Relaxed structures from a DFT study of the step AsCl3(g) → AsCl2* + Cl* (at the two atoms of one dimer (bare Si and bare Si)) on otherwise Cl-covered Si(001)-2×1

They can include metastable forms, forms that only their symmetry keeps from distorting, and reference structures, such as a clean host or a free molecule. Many lattices were held, and may come from another functional. Learned potentials proposed many of the starting structures, and made any amorphous part.

A slab (1 As, 17 Cl, 32 H and 112 Si atoms), relaxed in r2SCAN+rVV10 with the first 64 atoms held:
162
Lattice="15.3748 0 0 0 15.3748 0 0 0 22" pbc="T T F"
H 1.922 0.789 4.75
H 5.766 0.789 4.75
H 9.609 0.789 4.75
H 13.453 0.789 4.75
H 1.922 3.055 4.75
H 5.766 3.055 4.75
H 9.609 3.055 4.75
H 13.453 3.055 4.75
H 1.922 4.633 4.75
H 5.766 4.633 4.75
H 9.609 4.633 4.75
H 13.453 4.633 4.75
H 1.922 6.899 4.75
H 5.766 6.899 4.75
H 9.609 6.899 4.75
H 13.453 6.899 4.75
H 1.922 8.476 4.75
H 5.766 8.476 4.75
H 9.609 8.476 4.75
H 13.453 8.476 4.75
H 1.922 10.742 4.75
H 5.766 10.742 4.75
H 9.609 10.742 4.75
H 13.453 10.742 4.75
H 1.922 12.32 4.75
H 5.766 12.32 4.75
H 9.609 12.32 4.75
H 13.453 12.32 4.75
H 1.922 14.586 4.75
H 5.766 14.586 4.75
H 9.609 14.586 4.75
H 13.453 14.586 4.75
Si 1.922 1.922 5.718
Si 5.766 1.922 5.718
Si 9.609 1.922 5.718
Si 13.453 1.922 5.718
Si 1.922 5.766 5.718
Si 5.766 5.766 5.718
Si 9.609 5.766 5.718
Si 13.453 5.766 5.718
Si 1.922 9.609 5.718
Si 5.766 9.609 5.718
Si 9.609 9.609 5.718
Si 13.453 9.609 5.718
Si 1.922 13.453 5.718
Si 5.766 13.453 5.718
Si 9.609 13.453 5.718
Si 13.453 13.453 5.718
Si 0 1.922 7.077
Si 3.844 1.922 7.077
Si 7.687 1.922 7.077
Si 11.531 1.922 7.077
Si 0 5.766 7.077
Si 3.844 5.766 7.077
Si 7.687 5.766 7.077
Si 11.531 5.766 7.077
Si 0 9.609 7.077
Si 3.844 9.609 7.077
Si 7.687 9.609 7.077
Si 11.531 9.609 7.077
Si 0 13.453 7.077
Si 3.844 13.453 7.077
Si 7.687 13.453 7.077
Si 11.531 13.453 7.077
Si 3.871 0 8.431
Si 7.646 0 8.424
Si 11.561 0 8.429
Si 15.345 0 8.429
Si 3.874 3.844 8.433
Si 7.652 3.844 8.428
Si 11.56 3.844 8.431
Si 15.342 3.845 8.433
Si 3.877 7.687 8.432
Si 7.666 7.691 8.439
Si 11.565 7.688 8.434
Si 15.343 7.689 8.437
Si 3.877 11.53 8.433
Si 7.665 11.527 8.438
Si 11.564 11.531 8.434
Si 15.342 11.528 8.438
Si 1.92 -0.001 9.711
Si 9.598 0.003 9.69
Si 1.921 3.842 9.709
Si 9.603 3.846 9.7
Si 1.925 7.687 9.711
Si 9.621 7.698 9.723
Si 1.924 11.529 9.71
Si 9.62 11.524 9.721
Si 5.76 0.001 9.864
Si 5.766 3.844 9.867
Si 13.45 3.848 9.866
Si 5.769 7.686 9.866
Si 13.45 7.693 9.876
Si 5.77 11.53 9.866
Si 13.448 11.522 9.877
Si 13.456 15.373 9.858
Si 1.918 1.921 11.03
Si 9.592 1.92 11.007
Si 1.925 5.764 11.029
Si 9.606 5.764 11.022
Si 1.931 9.608 11.032
Si 1.919 13.451 11.031
Si 9.598 13.465 11.011
Si 9.653 9.612 11.068
Si 13.457 1.92 11.248
Si 5.763 1.921 11.261
Si 5.772 5.765 11.264
Si 13.443 5.769 11.268
Si 5.777 9.606 11.261
Si 13.441 9.604 11.295
Si 5.76 13.455 11.257
Si 13.454 13.454 11.254
Si 0.089 1.919 12.512
Si 3.747 1.92 12.509
Si 7.779 1.92 12.507
Si 11.429 1.912 12.463
Si 0.091 5.761 12.505
Si 3.756 5.76 12.509
Si 7.791 5.765 12.511
Si 11.417 5.78 12.509
Si 0.1 9.608 12.51
Si 3.762 9.611 12.514
Si 7.8 9.604 12.501
Si 0.09 13.45 12.512
Si 3.748 13.451 12.511
Si 7.776 13.459 12.498
Si 11.428 13.467 12.476
Si 11.452 9.595 12.618
Si 3.13 -0.001 13.721
Si 8.402 -0.001 13.717
Si 10.821 0.01 13.702
Si 0.711 3.842 13.721
Si 3.131 3.841 13.723
Si 8.406 3.839 13.719
Si 10.824 3.823 13.677
Si 0.733 7.681 13.702
Si 3.143 7.685 13.715
Si 8.376 7.687 13.745
Si 0.711 11.528 13.725
Si 3.132 11.531 13.727
Si 8.384 11.535 13.706
Si 10.797 11.585 13.73
Si 0.71 15.372 13.723
Si 10.815 7.652 13.836
Cl 11.554 0.086 15.621
Cl 11.592 3.732 15.592
Cl 7.406 7.747 15.557
Cl 7.672 11.539 15.636
Cl 15.361 11.52 15.65
Cl 3.837 0.001 15.652
Cl 7.701 0 15.651
Cl 0.005 3.849 15.655
Cl 3.84 3.841 15.654
Cl 7.723 3.846 15.659
Cl 0.085 7.668 15.658
Cl 3.779 7.681 15.67
Cl 3.834 11.533 15.66
Cl 11.383 11.918 15.669
Cl 0.011 15.372 15.657
As 11.981 7.072 15.938
Cl 12.414 9.058 16.728
Cl 10.234 6.583 17.156

A slab (1 As, 17 Cl, 32 H and 112 Si atoms), relaxed in rev-vdW-DF2 with the first 64 atoms held:
162
Lattice="15.3748 0 0 0 15.3748 0 0 0 22" pbc="T T F"
H 1.922 0.789 4.75
H 5.766 0.789 4.75
H 9.609 0.789 4.75
H 13.453 0.789 4.75
H 1.922 3.055 4.75
H 5.766 3.055 4.75
H 9.609 3.055 4.75
H 13.453 3.055 4.75
H 1.922 4.633 4.75
H 5.766 4.633 4.75
H 9.609 4.633 4.75
H 13.453 4.633 4.75
H 1.922 6.899 4.75
H 5.766 6.899 4.75
H 9.609 6.899 4.75
H 13.453 6.899 4.75
H 1.922 8.476 4.75
H 5.766 8.476 4.75
H 9.609 8.476 4.75
H 13.453 8.476 4.75
H 1.922 10.742 4.75
H 5.766 10.742 4.75
H 9.609 10.742 4.75
H 13.453 10.742 4.75
H 1.922 12.32 4.75
H 5.766 12.32 4.75
H 9.609 12.32 4.75
H 13.453 12.32 4.75
H 1.922 14.586 4.75
H 5.766 14.586 4.75
H 9.609 14.586 4.75
H 13.453 14.586 4.75
Si 1.922 1.922 5.718
Si 5.766 1.922 5.718
Si 9.609 1.922 5.718
Si 13.453 1.922 5.718
Si 1.922 5.766 5.718
Si 5.766 5.766 5.718
Si 9.609 5.766 5.718
Si 13.453 5.766 5.718
Si 1.922 9.609 5.718
Si 5.766 9.609 5.718
Si 9.609 9.609 5.718
Si 13.453 9.609 5.718
Si 1.922 13.453 5.718
Si 5.766 13.453 5.718
Si 9.609 13.453 5.718
Si 13.453 13.453 5.718
Si 0 1.922 7.077
Si 3.844 1.922 7.077
Si 7.687 1.922 7.077
Si 11.531 1.922 7.077
Si 0 5.766 7.077
Si 3.844 5.766 7.077
Si 7.687 5.766 7.077
Si 11.531 5.766 7.077
Si 0 9.609 7.077
Si 3.844 9.609 7.077
Si 7.687 9.609 7.077
Si 11.531 9.609 7.077
Si 0 13.453 7.077
Si 3.844 13.453 7.077
Si 7.687 13.453 7.077
Si 11.531 13.453 7.077
Si 3.87 0 8.444
Si 7.647 0 8.436
Si 11.56 0 8.441
Si 15.347 -0.001 8.441
Si 3.873 3.843 8.444
Si 7.652 3.844 8.439
Si 11.56 3.843 8.442
Si 15.344 3.845 8.445
Si 3.876 7.687 8.444
Si 11.564 7.688 8.446
Si 15.344 7.69 8.45
Si 3.876 11.53 8.445
Si 11.563 11.531 8.446
Si 7.667 7.692 8.451
Si 7.667 11.527 8.451
Si 15.342 11.527 8.451
Si 9.599 0.002 9.714
Si 1.921 3.841 9.735
Si 9.603 3.847 9.724
Si 1.925 7.687 9.737
Si 9.621 7.701 9.75
Si 1.924 11.529 9.737
Si 9.622 11.523 9.75
Si 1.92 15.372 9.738
Si 5.76 0.001 9.883
Si 5.765 3.844 9.885
Si 13.45 3.848 9.885
Si 5.769 7.686 9.885
Si 13.451 7.693 9.896
Si 5.77 11.529 9.886
Si 13.447 11.52 9.899
Si 13.456 15.372 9.877
Si 9.592 1.92 11.043
Si 9.598 13.466 11.049
Si 1.918 1.92 11.069
Si 1.926 5.762 11.067
Si 9.605 5.764 11.057
Si 1.933 9.608 11.071
Si 9.658 9.612 11.11
Si 1.919 13.449 11.071
Si 5.763 1.921 11.289
Si 13.458 1.92 11.277
Si 5.772 5.765 11.291
Si 13.442 5.77 11.295
Si 5.776 9.606 11.29
Si 13.438 9.603 11.327
Si 5.76 13.454 11.286
Si 13.453 13.454 11.284
Si 11.434 1.91 12.506
Si 0.086 5.758 12.548
Si 7.795 9.603 12.544
Si 7.771 13.459 12.544
Si 11.433 13.465 12.523
Si 0.085 1.918 12.558
Si 3.753 1.919 12.554
Si 7.775 1.921 12.55
Si 3.762 5.76 12.555
Si 7.786 5.766 12.555
Si 11.42 5.787 12.551
Si 0.094 9.608 12.553
Si 3.768 9.611 12.562
Si 0.084 13.448 12.558
Si 3.753 13.45 12.557
Si 11.458 9.587 12.673
Si 10.83 3.827 13.721
Si 8.398 0 13.771
Si 10.823 0.01 13.758
Si 0.711 3.841 13.776
Si 3.138 3.84 13.777
Si 8.403 3.84 13.772
Si 0.727 7.68 13.753
Si 3.144 7.684 13.772
Si 8.376 7.687 13.798
Si 0.705 11.526 13.781
Si 3.134 11.53 13.785
Si 8.378 11.534 13.762
Si 10.799 11.582 13.784
Si 0.706 15.37 13.778
Si 3.133 15.372 13.777
Si 10.823 7.647 13.912
Cl 11.629 3.749 15.644
Cl 7.386 7.75 15.618
Cl 3.847 0 15.723
Cl 7.689 0.002 15.718
Cl 11.563 0.096 15.691
Cl 0.006 3.848 15.727
Cl 3.853 3.841 15.723
Cl 7.705 3.843 15.724
Cl 0.057 7.662 15.721
Cl 3.781 7.682 15.744
Cl 3.841 11.533 15.733
Cl 7.654 11.54 15.704
Cl 15.339 11.515 15.718
Cl 11.395 11.926 15.736
Cl 15.371 15.37 15.726
As 11.974 7.056 16.052
Cl 12.385 9.063 16.851
Cl 10.189 6.561 17.248

A slab (1 As, 17 Cl, 32 H and 112 Si atoms), relaxed in PBEsol with the first 64 atoms held:
162
Lattice="15.3748 0 0 0 15.3748 0 0 0 22" pbc="T T F"
H 1.922 0.789 4.75
H 5.766 0.789 4.75
H 9.609 0.789 4.75
H 13.453 0.789 4.75
H 1.922 3.055 4.75
H 5.766 3.055 4.75
H 9.609 3.055 4.75
H 13.453 3.055 4.75
H 1.922 4.633 4.75
H 5.766 4.633 4.75
H 9.609 4.633 4.75
H 13.453 4.633 4.75
H 1.922 6.899 4.75
H 5.766 6.899 4.75
H 9.609 6.899 4.75
H 13.453 6.899 4.75
H 1.922 8.476 4.75
H 5.766 8.476 4.75
H 9.609 8.476 4.75
H 13.453 8.476 4.75
H 1.922 10.742 4.75
H 5.766 10.742 4.75
H 9.609 10.742 4.75
H 13.453 10.742 4.75
H 1.922 12.32 4.75
H 5.766 12.32 4.75
H 9.609 12.32 4.75
H 13.453 12.32 4.75
H 1.922 14.586 4.75
H 5.766 14.586 4.75
H 9.609 14.586 4.75
H 13.453 14.586 4.75
Si 1.922 1.922 5.718
Si 5.766 1.922 5.718
Si 9.609 1.922 5.718
Si 13.453 1.922 5.718
Si 1.922 5.766 5.718
Si 5.766 5.766 5.718
Si 9.609 5.766 5.718
Si 13.453 5.766 5.718
Si 1.922 9.609 5.718
Si 5.766 9.609 5.718
Si 9.609 9.609 5.718
Si 13.453 9.609 5.718
Si 1.922 13.453 5.718
Si 5.766 13.453 5.718
Si 9.609 13.453 5.718
Si 13.453 13.453 5.718
Si 0 1.922 7.077
Si 3.844 1.922 7.077
Si 7.687 1.922 7.077
Si 11.531 1.922 7.077
Si 0 5.766 7.077
Si 3.844 5.766 7.077
Si 7.687 5.766 7.077
Si 11.531 5.766 7.077
Si 0 9.609 7.077
Si 3.844 9.609 7.077
Si 7.687 9.609 7.077
Si 11.531 9.609 7.077
Si 0 13.453 7.077
Si 3.844 13.453 7.077
Si 7.687 13.453 7.077
Si 11.531 13.453 7.077
Si 3.873 0 8.431
Si 7.646 0.001 8.425
Si 11.563 0 8.429
Si 15.345 0 8.429
Si 3.876 3.843 8.432
Si 7.651 3.844 8.428
Si 11.561 3.843 8.43
Si 15.341 3.845 8.433
Si 3.878 7.687 8.432
Si 7.664 7.691 8.438
Si 11.565 7.688 8.434
Si 15.341 7.689 8.436
Si 3.878 11.53 8.433
Si 7.664 11.527 8.438
Si 11.564 11.531 8.434
Si 15.339 11.528 8.438
Si 9.6 0.003 9.693
Si 1.922 3.841 9.709
Si 9.604 3.847 9.702
Si 1.924 7.687 9.711
Si 9.619 7.701 9.723
Si 1.923 11.529 9.711
Si 9.619 11.524 9.724
Si 1.92 15.373 9.712
Si 5.761 0.001 9.863
Si 5.766 3.844 9.867
Si 13.449 3.848 9.865
Si 5.769 7.685 9.865
Si 13.45 7.694 9.873
Si 5.77 11.529 9.866
Si 13.447 11.52 9.877
Si 13.456 15.372 9.858
Si 1.92 1.92 11.035
Si 9.596 1.921 11.015
Si 1.926 5.763 11.032
Si 9.605 5.766 11.025
Si 1.929 9.608 11.037
Si 1.92 13.451 11.036
Si 9.599 13.465 11.018
Si 9.653 9.612 11.075
Si 13.459 1.919 11.245
Si 5.764 1.921 11.258
Si 5.773 5.765 11.261
Si 13.441 5.771 11.262
Si 5.776 9.605 11.258
Si 13.436 9.603 11.293
Si 5.761 13.455 11.254
Si 13.455 13.453 11.252
Si 0.087 1.918 12.51
Si 3.753 1.919 12.509
Si 7.777 1.92 12.507
Si 11.438 1.912 12.469
Si 0.086 5.759 12.5
Si 3.759 5.761 12.509
Si 7.788 5.766 12.513
Si 11.42 5.791 12.507
Si 0.093 9.608 12.509
Si 3.764 9.609 12.513
Si 7.794 9.601 12.503
Si 0.087 13.449 12.511
Si 3.753 13.451 12.51
Si 7.772 13.458 12.5
Si 11.434 13.465 12.48
Si 11.451 9.588 12.62
Si 8.405 -0.001 13.714
Si 10.818 0.008 13.702
Si 0.715 3.841 13.714
Si 3.129 3.841 13.718
Si 8.411 3.839 13.714
Si 10.825 3.833 13.667
Si 0.729 7.678 13.696
Si 3.137 7.684 13.714
Si 8.385 7.687 13.745
Si 0.716 11.528 13.721
Si 3.13 11.53 13.721
Si 8.384 11.533 13.704
Si 10.793 11.578 13.724
Si 0.714 15.371 13.719
Si 3.128 15.373 13.718
Si 10.815 7.652 13.851
Cl 11.528 0.08 15.636
Cl 11.581 3.786 15.597
Cl 7.44 7.745 15.576
Cl 7.688 11.538 15.645
Cl 3.817 -0.001 15.661
Cl 7.721 0.003 15.659
Cl 0.03 3.844 15.661
Cl 3.815 3.839 15.662
Cl 7.743 3.836 15.664
Cl 0.061 7.651 15.652
Cl 3.771 7.68 15.675
Cl 0.017 11.526 15.66
Cl 3.815 11.534 15.665
Cl 11.373 11.883 15.676
Cl 0.031 15.371 15.664
As 11.968 7.063 15.973
Cl 12.415 9.048 16.76
Cl 10.225 6.598 17.206
